Relaxed surfaces of NbZr2Si2 (P4/mbm)

Miller indices refer to the conventional cell with roughly a = 6.9 Å, c = 3.7 Å. A slab's termination, or an adsorbate's site, needn't be the most stable one. Unless it was free, the lattice is the bulk crystal's, which may come from another functional.

A (211) slab (20 Nb, 40 Si and 40 Zr atoms), relaxed in r2SCAN:
100
Lattice="10.1765 0 0 -4.6541 14.6681 0 0 0 26.8932" pbc="T T F"
Nb 0.374 0.114 7.93
Si 7.318 6.749 8.315
Si -0.107 14.073 8.291
Si 3.312 3.051 8.387
Zr -0.186 6.311 8.439
Si 6.081 10.373 8.362
Zr 2.587 13.638 8.43
Zr 5.029 5.326 8.714
Zr -2.395 12.613 8.69
Si 8.408 1.478 8.78
Nb 7.899 4.156 8.816
Zr 3.309 10.241 8.836
Nb 0.529 11.492 8.838
Si 4.975 12.461 8.85
Zr 0.539 2.927 8.892
Si 2.223 5.081 8.938
Si 0.94 8.849 8.865
Zr 5.622 1.87 9.17
Zr -1.803 9.191 9.193
Nb 2.647 0.847 9.703
Nb 5.577 8.231 9.854
Zr 2.635 7.212 10.573
Zr 5.389 14.521 10.654
Si 7.273 0.314 10.762
Si 6.12 3.96 10.789
Si -0.131 7.659 10.77
Si -1.296 11.288 10.798
Nb 0.429 4.988 11.046
Zr 7.731 6.265 11.012
Nb 3.176 12.31 11.03
Zr 0.305 13.597 11.011
Zr 6.085 11.068 11.134
Zr 3.342 3.732 11.152
Si 4.951 6.028 11.349
Si 1.042 2.323 11.396
Si 3.796 9.657 11.359
Si -2.454 13.347 11.368
Zr 8.418 2.739 11.488
Zr 0.997 10.079 11.496
Nb 5.52 1.76 12.265
Nb -1.904 9.09 12.265
Zr 5.388 8.084 13.046
Zr 2.638 0.752 13.054
Si -1.315 4.834 13.141
Si 2.618 8.483 13.125
Si 1.441 12.169 13.14
Si -0.137 1.163 13.158
Nb 3.195 5.857 13.447
Zr 0.312 7.104 13.374
Nb 5.956 13.191 13.447
Zr 3.075 14.435 13.378
Zr 6.079 4.611 13.519
Zr -1.339 11.948 13.515
Si 6.527 10.552 13.735
Si 3.773 3.231 13.768
Zr 1.002 3.631 13.847
Si 7.705 6.881 13.752
Zr 3.753 10.963 13.839
Si 0.295 14.214 13.753
Nb 8.295 2.624 14.628
Nb 0.87 9.955 14.628
Zr 5.394 1.636 15.397
Zr -2.028 8.975 15.405
Si 2.594 2.058 15.534
Si 1.439 5.687 15.545
Si 5.349 9.392 15.497
Si 4.191 13.036 15.525
Zr 3.049 7.982 15.742
Zr 0.306 0.647 15.759
Nb 5.962 6.727 15.847
Zr -1.341 5.45 15.881
Zr 1.432 12.786 15.882
Nb -1.44 14.073 15.863
Si 7.687 0.426 16.095
Si 6.522 4.056 16.123
Si 0.271 7.754 16.104
Si -0.883 11.4 16.131
Zr -3.653 11.862 16.239
Zr 3.756 4.502 16.32
Nb 0.814 3.484 17.039
Nb 3.744 10.867 17.191
Zr 8.194 2.524 17.7
Zr 0.769 9.845 17.723
Si 5.451 2.865 18.028
Si 4.168 6.633 17.955
Zr 5.851 8.787 18.001
Si -3.239 13.922 18.043
Nb 5.861 0.223 18.055
Zr 3.082 1.474 18.057
Nb -1.508 7.559 18.077
Si -2.017 10.237 18.113
Zr 1.362 6.388 18.179
Zr 4.131 13.769 18.203
Si 0.309 1.342 18.532
Zr 6.576 5.404 18.454
Si 3.079 8.664 18.506
Zr -0.851 12.745 18.464
Si -0.928 4.965 18.578
Si 1.843 12.31 18.602
Nb 6.017 11.6 18.964

A (211) slab (10 Nb, 20 Si and 20 Zr atoms), relaxed in r2SCAN with the first 17 atoms held:
50
Lattice="7.8366 0 0 -3.5856 9.5239 0 0 0 26.1216" pbc="T T F"
Nb 2.458 6.826 11.486
Zr 4.416 4.475 12.257
Si 5.003 1.729 12.374
Si -1.605 8.866 12.379
Zr 7.108 0.052 12.611
Nb -0.564 3.202 12.675
Zr -0.399 6.352 12.739
Si 1.706 4.675 12.976
Si 4.728 7.062 12.971
Zr 2.293 1.929 13.093
Nb 0.665 9.102 13.864
Zr 2.623 6.751 14.636
Si 0.188 1.617 14.758
Si 3.21 4.004 14.752
Zr 5.315 2.327 14.99
Nb 5.48 5.477 15.054
Zr -2.191 8.628 15.118
Si 4.993 6.751 7.542
Si 2.027 4.305 7.608
Zr -3.383 9.41 7.671
Zr -0.704 5.099 7.94
Si 5.267 0.038 8.1
Zr 3.153 1.783 8.076
Nb -0.646 8.23 8.058
Si 0.53 2.556 8.175
Zr 2.319 6.869 8.417
Nb 4.222 4.591 9.08
Zr 6.206 2.197 9.811
Si 0.178 6.605 10.013
Si 3.172 8.978 9.999
Zr -2.544 7.306 10.244
Nb 1.234 0.913 10.277
Zr 1.386 4.084 10.376
Si 3.505 2.425 10.602
Si -1.337 4.789 10.575
Zr 0.505 9.183 10.724
Si 2.924 9.32 15.335
Si -0.066 6.955 15.353
Zr 0.484 4.209 15.467
Nb 2.383 1.962 16.436
Zr 0.79 9.037 16.958
Si 6.261 3.858 17.271
Zr 3.613 4.674 17.25
Si 1.428 6.303 17.347
Nb 3.751 7.707 17.304
Zr -0.466 1.285 17.434
Zr -1.336 6.517 17.686
Si 4.68 2.091 17.752
Si -1.877 9.194 17.829
Nb 0.91 3.82 18.198

A (201) slab (10 Nb, 20 Si and 20 Zr atoms), relaxed in r2SCAN:
50
Lattice="6.8821 0 0 0 10.1765 0 0 0 26.401" pbc="T T F"
Si 5.966 1.029 7.491
Si 4.357 6.117 7.491
Zr 4.658 3.319 7.876
Zr 5.665 8.407 7.876
Nb 3.494 0.508 8.286
Nb 6.829 5.596 8.286
Zr 1.202 2.628 8.564
Si 2.553 4.968 8.599
Zr 2.239 7.716 8.564
Si 0.888 10.057 8.599
Si 6.035 3.796 10.059
Si 4.288 8.884 10.059
Zr 5.702 0.988 10.316
Zr 4.621 6.076 10.316
Nb 3.439 3.177 10.62
Nb 0.002 8.266 10.62
Zr 2.211 0.307 11.032
Zr 1.23 5.396 11.032
Si 0.86 2.624 11.303
Si 2.581 7.712 11.303
Si 4.293 1.45 12.57
Si 6.031 6.538 12.57
Zr 5.687 3.754 12.83
Zr 4.636 8.842 12.83
Nb 0 0.868 13.2
Nb 3.441 5.956 13.2
Zr 2.246 3.071 13.571
Zr 1.195 8.159 13.571
Si 2.589 0.287 13.831
Si 0.852 5.375 13.831
Si 4.302 4.201 15.098
Si 6.022 9.289 15.098
Zr 4.671 1.429 15.369
Zr 5.652 6.517 15.369
Nb 6.88 3.647 15.781
Nb 3.443 8.736 15.781
Zr 1.18 0.749 16.085
Zr 2.261 5.837 16.085
Si 2.594 3.029 16.342
Si 0.847 8.117 16.342
Si 5.994 1.856 17.802
Zr 4.643 4.197 17.837
Si 4.329 6.945 17.802
Zr 5.68 9.285 17.837
Nb 3.388 1.229 18.115
Nb 0.053 6.317 18.115
Zr 1.217 3.506 18.525
Zr 2.224 8.594 18.525
Si 0.916 0.707 18.91
Si 2.525 5.796 18.91

A (111) slab (16 Nb, 32 Si and 32 Zr atoms), relaxed in r2SCAN:
80
Lattice="9.7327 0 0 0 12.2851 0 0 0 26.8781" pbc="T T F"
Si 1.271 10.387 7.573
Si 3.595 10.387 7.573
Zr 2.433 0.564 8.064
Zr 7.3 6.845 8.104
Si 2.433 3.318 8.164
Si 7.3 9.485 8.236
Nb 4.921 8.503 9.015
Nb 9.678 8.503 9.015
Zr 5.56 11.498 9.008
Zr 9.039 11.498 9.008
Nb 0.063 2.36 9.084
Nb 4.803 2.36 9.084
Zr 0.717 5.287 9.093
Zr 4.15 5.287 9.093
Si 7.3 1.375 9.475
Si 2.433 7.441 9.556
Zr 7.3 4.047 10.054
Zr 2.433 10.139 10.098
Si 1.217 0.38 10.489
Si 3.649 0.38 10.489
Si 6.079 6.531 10.471
Si 8.52 6.531 10.471
Zr 2.433 2.885 10.916
Zr 7.3 9.03 10.941
Si 2.433 5.581 11.202
Si 7.3 11.733 11.174
Zr 5.604 1.522 11.933
Zr 8.995 1.522 11.933
Nb 4.871 4.579 11.934
Nb 9.728 4.579 11.934
Zr 0.735 7.65 11.963
Zr 4.131 7.65 11.963
Nb 0 10.724 11.951
Nb 4.866 10.724 11.951
Si 7.3 3.621 12.692
Si 2.433 9.747 12.729
Zr 2.433 0.153 13.017
Zr 7.3 6.308 13.001
Si 1.216 2.645 13.434
Si 3.651 2.645 13.434
Si 6.082 8.792 13.444
Si 8.517 8.792 13.444
Zr 2.433 5.129 13.877
Zr 7.3 11.283 13.861
Si 7.3 1.689 14.15
Si 2.433 7.815 14.186
Nb 0 0.713 14.927
Nb 4.867 0.713 14.927
Zr 5.602 3.786 14.915
Zr 8.997 3.786 14.915
Nb 0.005 6.857 14.944
Nb 4.861 6.857 14.944
Zr 0.737 9.914 14.945
Zr 4.129 9.914 14.945
Si 7.3 5.855 15.676
Si 2.433 11.989 15.704
Zr 2.433 2.407 15.937
Zr 7.3 8.551 15.962
Si 1.213 4.906 16.407
Si 3.653 4.906 16.407
Si 6.084 11.057 16.389
Si 8.515 11.057 16.389
Zr 7.3 1.297 16.78
Zr 2.433 7.39 16.824
Si 7.3 3.996 17.322
Si 2.433 10.061 17.403
Zr 5.583 6.149 17.786
Zr 9.016 6.149 17.786
Nb 4.929 9.076 17.795
Nb 9.67 9.076 17.795
Nb 0.055 2.933 17.863
Nb 4.811 2.933 17.863
Zr 0.693 12.223 17.87
Zr 4.173 12.223 17.87
Si 2.433 1.952 18.642
Si 7.3 8.119 18.714
Zr 2.433 4.591 18.774
Zr 7.3 10.873 18.814
Si 6.138 1.049 19.305
Si 8.461 1.049 19.305

A (100) slab (8 Nb, 16 Si and 16 Zr atoms), relaxed in r2SCAN:
40
Lattice="3.7483 0 0 0 13.7641 0 0 0 28.7641" pbc="T T F"
Nb 0 10.365 7.733
Si 0 12.877 8.29
Si 0 6.19 8.391
Zr 1.874 8.098 8.69
Zr 1.874 0.986 8.842
Zr 1.874 4.705 9.671
Zr 1.874 11.482 9.724
Si 0 2.551 10.026
Si 0 9.429 10.111
Nb 0 -0.001 10.946
Nb 0 6.895 10.979
Si 0 4.301 11.722
Si 0 11.165 11.827
Zr 1.874 2.251 12.136
Zr 1.874 9.114 12.166
Zr 1.874 5.659 13.156
Zr 1.874 12.551 13.177
Si 0 0.861 13.521
Si 0 7.745 13.541
Nb 0 3.448 14.343
Nb 0 10.316 14.421
Si 0 6.019 15.223
Si 0 12.904 15.244
Zr 1.874 1.213 15.587
Zr 1.874 8.105 15.608
Zr 1.874 4.65 16.598
Zr 1.874 11.513 16.628
Si 0 2.599 16.937
Si 0 9.463 17.043
Nb 0 0.001 17.818
Nb 0 6.869 17.785
Si 0 4.335 18.653
Si 0 11.213 18.738
Zr 1.874 2.282 19.04
Zr 1.874 9.059 19.093
Zr 1.874 12.778 19.923
Zr 1.874 5.666 20.074
Si 0 7.575 20.373
Si 0 0.887 20.474
Nb 0 3.399 21.031

A (221) slab (12 Nb, 24 Si and 24 Zr atoms), relaxed in r2SCAN:
60
Lattice="9.7327 0 0 4.8664 8.9376 0 0 0 27.2547" pbc="T T F"
Si 12.082 6.835 7.439
Zr 5.659 0.094 7.807
Zr 2.417 4.324 8.254
Si 1.204 1.782 8.526
Si 3.602 1.79 8.472
Nb 9.78 6.369 8.635
Nb 4.712 6.41 8.653
Zr 7.349 8.275 9.032
Si 7.236 5.562 9.277
Si 7.338 1.242 9.494
Zr 5.546 3.339 9.594
Zr 9.042 3.409 9.587
Zr 12.178 7.487 10.163
Nb 9.76 0.452 10.479
Nb 4.86 0.465 10.553
Si 3.653 4.974 10.582
Si 10.947 4.984 10.601
Zr 2.429 2.471 10.99
Si 7.285 4.311 11.537
Zr 5.595 6.529 11.563
Zr 8.984 6.52 11.596
Si 7.282 8.772 11.609
Zr 7.295 1.68 12.191
Nb 4.865 3.635 12.594
Nb 9.726 3.635 12.597
Si 10.958 8.108 12.616
Si 13.392 8.124 12.613
Zr 12.173 5.617 13.042
Zr 4.136 0.735 13.603
Si 2.44 2.977 13.629
Si 7.293 7.443 13.626
Zr 0.73 0.748 13.651
Zr 7.293 4.804 14.213
Si 6.073 2.296 14.641
Si 8.507 2.313 14.639
Nb 4.868 6.785 14.66
Nb 9.739 6.785 14.657
Zr 12.171 8.74 15.063
Si 2.45 1.648 15.646
Zr 4.137 3.891 15.691
Zr 10.481 3.901 15.658
Si 12.181 6.109 15.718
Zr 7.304 7.95 16.265
Nb 9.739 1.018 16.702
Si 6.08 5.447 16.673
Si 8.518 5.436 16.654
Nb 4.839 1.031 16.776
Zr 7.287 2.933 17.091
Zr 10.424 7.011 17.667
Zr 4.187 7.081 17.661
Si 7.261 0.241 17.761
Si 12.23 4.859 17.978
Zr 2.383 2.145 18.223
Nb 5.021 4.011 18.602
Nb 9.685 4.052 18.62
Si 8.528 8.638 18.728
Si 6.131 8.631 18.783
Zr 7.316 6.097 19
Zr 8.94 1.388 19.448
Si 7.383 3.586 19.816

A (210) slab (8 Nb, 16 Si and 16 Zr atoms), relaxed in r2SCAN with the first 16 atoms held:
40
Lattice="3.7483 0 0 0 15.3888 0 0 0 26.8533" pbc="T T F"
Zr 1.874 6.238 11.201
Si 0 4.234 11.809
Si 0 8.084 11.817
Nb 0 1.539 12.199
Si 0 10.382 12.582
Si 0 14.233 12.59
Zr 1.874 12.228 13.198
Zr 1.874 3.618 13.656
Nb 0 6.156 13.738
Zr 1.874 8.693 13.821
Zr 1.874 0.083 14.279
Si 0 1.929 14.894
Si 0 13.467 14.887
Nb 0 10.772 15.277
Si 0 4.227 15.66
Si 0 8.077 15.667
Zr 1.874 0.785 7.585
Nb 0 3.136 7.688
Zr 1.874 5.563 7.783
Zr 1.874 12.298 8.33
Si 0 10.361 8.681
Si 0 14.288 8.656
Nb 0 7.636 9.117
Si 0 1.196 9.503
Si 0 5.01 9.531
Zr 1.874 3.012 10.147
Zr 1.874 9.744 10.562
Nb 0 12.327 10.635
Zr 1.874 14.909 10.732
Zr 1.874 6.052 16.273
Nb 0 0.024 16.783
Zr 1.874 12.841 16.801
Zr 1.874 2.561 16.922
Zr 1.874 9.309 17.362
Si 0 7.249 17.994
Si 0 11.196 17.965
Nb 0 4.615 18.179
Si 0 1.932 18.817
Si 0 13.5 18.752
Zr 1.874 15.377 19.177

A (310) slab (10 Nb, 20 Si and 20 Zr atoms), relaxed in r2SCAN:
50
Lattice="3.7483 0 0 0 21.763 0 0 0 24.7984" pbc="T T F"
Si 0 19.4 7.606
Zr 1.874 12.969 7.715
Si 0 7.048 7.94
Zr 1.874 9.019 7.876
Si 0 1.672 7.987
Nb 0 15.212 8.133
Nb 0 4.313 8.23
Zr 1.874 21.27 8.334
Si 0 10.934 8.492
Zr 1.874 17.694 8.502
Zr 1.874 6.173 9.743
Si 0 13.085 9.678
Zr 1.874 2.628 9.885
Si 0 0.544 10.151
Nb 0 8.722 10.171
Si 0 16.855 10.257
Nb 0 19.576 10.261
Zr 1.874 11.25 10.624
Zr 1.874 14.795 10.586
Si 0 4.337 10.801
Si 0 6.525 11.835
Zr 1.874 21.441 11.925
Zr 1.874 17.822 12.126
Nb 0 2.176 12.399
Si 0 10.349 12.36
Nb 0 13.058 12.399
Si 0 15.766 12.438
Zr 1.874 8.294 12.673
Zr 1.874 4.674 12.873
Si 0 19.59 12.963
Si 0 0.015 13.997
Zr 1.874 11.32 14.212
Zr 1.874 14.866 14.175
Nb 0 6.54 14.537
Si 0 9.261 14.541
Si 0 3.809 14.648
Nb 0 17.393 14.627
Zr 1.874 1.725 14.914
Si 0 13.03 15.12
Zr 1.874 19.942 15.055
Zr 1.874 8.421 16.296
Si 0 15.181 16.306
Zr 1.874 4.846 16.464
Nb 0 0.04 16.569
Nb 0 10.904 16.666
Si 0 2.681 16.812
Zr 1.874 17.097 16.923
Si 0 19.067 16.859
Zr 1.874 13.147 17.083
Si 0 6.715 17.192

A (301) slab (12 Nb, 24 Si and 24 Zr atoms), relaxed in r2SCAN with the first 23 atoms held:
60
Lattice="6.8821 0 0 0 13.1837 0 0 0 26.6873" pbc="T T F"
Nb 3.441 4.598 11.413
Zr 1.209 6.827 11.361
Zr 5.673 2.368 11.466
Si 4.297 0.052 11.661
Si 0.856 4.151 12.144
Zr 2.232 1.834 12.339
Zr 4.65 10.559 12.444
Nb 0 12.788 12.392
Si 6.026 8.242 12.64
Si 2.585 12.341 13.122
Zr 1.209 10.024 13.317
Zr 5.673 5.565 13.423
Nb 3.441 7.795 13.37
Si 4.297 3.249 13.618
Si 0.856 7.348 14.1
Nb 0 2.802 14.348
Zr 2.232 5.031 14.296
Zr 4.65 0.572 14.401
Si 6.026 11.439 14.596
Si 2.585 2.355 15.079
Zr 1.209 0.038 15.274
Nb 3.441 10.992 15.327
Zr 5.673 8.762 15.379
Si 4.356 6.908 7.746
Zr 5.655 9.247 7.706
Nb 3.379 11.504 7.848
Si 0.824 10.956 8.104
Zr 2.221 8.667 8.495
Nb 6.807 6.507 8.614
Si 5.968 1.881 8.7
Zr 4.661 4.213 8.66
Si 2.542 5.957 9.045
Nb 3.503 1.347 9.468
Zr 1.202 3.638 9.461
Zr 5.695 12.345 9.54
Si 4.29 10.061 9.76
Si 0.863 1 10.09
Nb 6.872 9.552 10.422
Zr 2.223 11.826 10.354
Zr 4.607 7.361 10.525
Si 6.033 5.078 10.705
Si 2.572 9.146 11.181
Si 4.304 6.434 15.573
Si 0.859 10.515 16.037
Zr 2.278 8.226 16.206
Nb 0.01 6.044 16.273
Zr 4.665 3.764 16.376
Si 6.009 1.419 16.67
Si 2.582 5.543 17.014
Nb 3.405 0.862 17.145
Zr 1.134 3.232 17.191
Zr 5.694 11.939 17.287
Si 4.342 9.619 17.674
Si 0.93 0.536 18.049
Nb 0.057 9.065 18.118
Zr 2.268 11.405 18.069
Zr 4.682 6.917 18.257
Si 6.134 4.667 18.531
Zr 1.089 6.504 18.975
Si 2.54 8.727 19.005
